Relaxed surfaces of Dy2O3 (Ia-3)

Miller indices refer to the conventional cell with roughly a = 10.6 Å. A slab's termination, or an adsorbate's site, needn't be the most stable one. Unless it was free, the lattice is the bulk crystal's, which may come from another functional.

A (111) slab (64 Dy and 96 O atoms), relaxed in r2SCAN+rVV10:
160
Lattice="14.9449 0 0 7.4724 12.9426 0 0 0 26.5918" pbc="T T F"
O 5.668 3.253 7.73
O 9.293 3.282 7.73
O 7.456 6.407 7.73
O 7.7 0.041 8.057
O 3.658 6.254 8.057
O 11.059 6.648 8.057
O 16.919 3.467 8.223
O 15.13 6.533 8.2
O 9.488 9.5 8.223
O 13.038 9.516 8.2
O 16.667 9.836 8.2
O 18.428 12.918 8.223
Dy 7.472 4.314 8.465
Dy 5.941 1.284 8.634
Dy 10.862 4.503 8.634
Dy 5.614 7.155 8.634
Dy 13.066 7.312 8.557
Dy 17.024 7.66 8.557
Dy 14.744 10.914 8.557
Dy 9.342 1.359 8.792
Dy 3.978 4.173 8.792
Dy 15.046 4.393 8.807
Dy 9.097 7.411 8.792
Dy 11.226 10.658 8.807
Dy 18.562 10.834 8.807
Dy 12.761 0.9 9.056
Dy 1.872 1.441 9.056
Dy 7.785 10.601 9.056
O 14.637 2.103 9.182
O 20.75 11.625 9.182
O 9.447 12.158 9.182
O 12.96 5.071 9.409
O 19.018 8.689 9.409
O 12.856 12.126 9.409
O 3.973 1.879 9.587
O 11.331 2.501 9.587
O 7.114 8.563 9.587
O 7.412 2.336 9.785
O 9.216 5.251 9.785
O 5.789 5.356 9.785
O 16.657 7.547 10.716
O 13.152 7.686 10.716
O 15.025 10.652 10.716
O 15.278 4.385 10.97
O 11.104 10.462 10.97
O 18.453 11.038 10.97
O 9.507 0.811 11.097
O 3.421 4.304 11.097
O 9.489 7.828 11.097
O 12.979 0.812 11.236
O 1.686 1.297 11.236
O 7.752 10.834 11.236
Dy 14.653 2.307 11.59
Dy 13.305 5.525 11.563
Dy 18.453 8.761 11.563
Dy 20.566 11.536 11.59
Dy 13.077 11.6 11.563
Dy 9.616 12.042 11.59
Dy 3.771 2.201 11.782
Dy 11.153 2.165 11.782
Dy 7.494 8.577 11.782
Dy 14.945 8.628 11.769
Dy 7.734 2.042 11.94
Dy 5.374 5.223 11.94
Dy 9.309 5.677 11.94
Dy 16.855 5.669 11.958
Dy 11.427 8.454 11.958
Dy 16.553 11.762 11.958
O 5.765 3.046 12.313
O 9.425 3.469 12.313
O 7.228 6.427 12.313
O 4.046 0.01 12.454
O 12.913 3.499 12.454
O 11.434 6.227 12.543
O 18.78 6.788 12.543
O 5.458 9.433 12.454
O 14.621 12.87 12.543
O 14.867 6.612 12.824
O 16.73 9.569 12.824
O 13.238 9.704 12.824
O 15.023 2.016 13.768
O 9.18 11.867 13.768
O 20.632 12.002 13.768
O 11.11 1.84 14.048
O 3.511 2.401 14.048
O 7.796 8.702 14.048
O 16.977 5.129 14.137
O 10.898 8.619 14.137
O 16.96 12.138 14.137
O 7.717 2.201 14.278
O 5.52 5.159 14.278
O 9.18 5.582 14.278
Dy 3.518 0.174 14.634
Dy 13.035 2.96 14.634
Dy 5.864 9.809 14.634
Dy 5.636 2.951 14.651
Dy 9.571 3.405 14.651
Dy 7.21 6.586 14.651
Dy 0 0 14.823
Dy 7.451 0.052 14.81
Dy 11.174 6.427 14.81
Dy 3.792 6.464 14.81
Dy 16.584 3.104 15.029
Dy 15.237 6.321 15.001
Dy 12.801 9.529 15.001
Dy 9.341 9.971 15.029
Dy 16.797 10.035 15.001
Dy 18.91 12.811 15.029
O 13.259 7.332 15.356
O 16.911 7.817 15.356
O 14.665 10.737 15.356
O 5.456 0.8 15.495
O 11.524 4.325 15.495
O 5.438 7.817 15.495
O 14.612 4.243 15.622
O 18.909 10.533 15.622
O 11.314 11.109 15.622
O 1.793 0.942 15.876
O 13.233 1.081 15.876
O 7.392 10.919 15.876
O 9.156 3.273 16.807
O 5.729 3.377 16.807
O 7.533 6.293 16.807
O 7.831 0.066 17.005
O 3.614 6.128 17.005
O 10.972 6.749 17.005
O 16.929 3.558 17.182
O 9.561 9.445 17.182
O 18.344 12.882 17.182
O 15.252 6.526 17.41
O 12.97 9.414 17.41
O 16.612 9.946 17.41
Dy 13.073 7.187 17.535
Dy 17.129 7.728 17.535
Dy 14.633 10.97 17.535
Dy 5.848 1.218 17.8
Dy 14.843 4.235 17.785
Dy 10.967 4.455 17.8
Dy 5.603 7.27 17.8
Dy 18.8 10.737 17.785
Dy 11.191 10.913 17.785
Dy 12.865 0.968 18.034
Dy 1.878 1.317 18.034
Dy 9.331 1.473 17.958
Dy 4.083 4.125 17.958
Dy 9.004 7.344 17.958
Dy 7.674 10.657 18.034
Dy 7.472 4.314 18.127
O 14.76 2.095 18.392
O 12.971 5.161 18.369
O 18.935 8.653 18.369
O 20.695 11.735 18.392
O 9.379 12.055 18.392
O 12.929 12.071 18.369
O 3.885 1.98 18.535
O 11.287 2.375 18.535
O 7.245 8.588 18.535
O 7.489 2.221 18.862
O 5.651 5.347 18.862
O 9.277 5.375 18.862
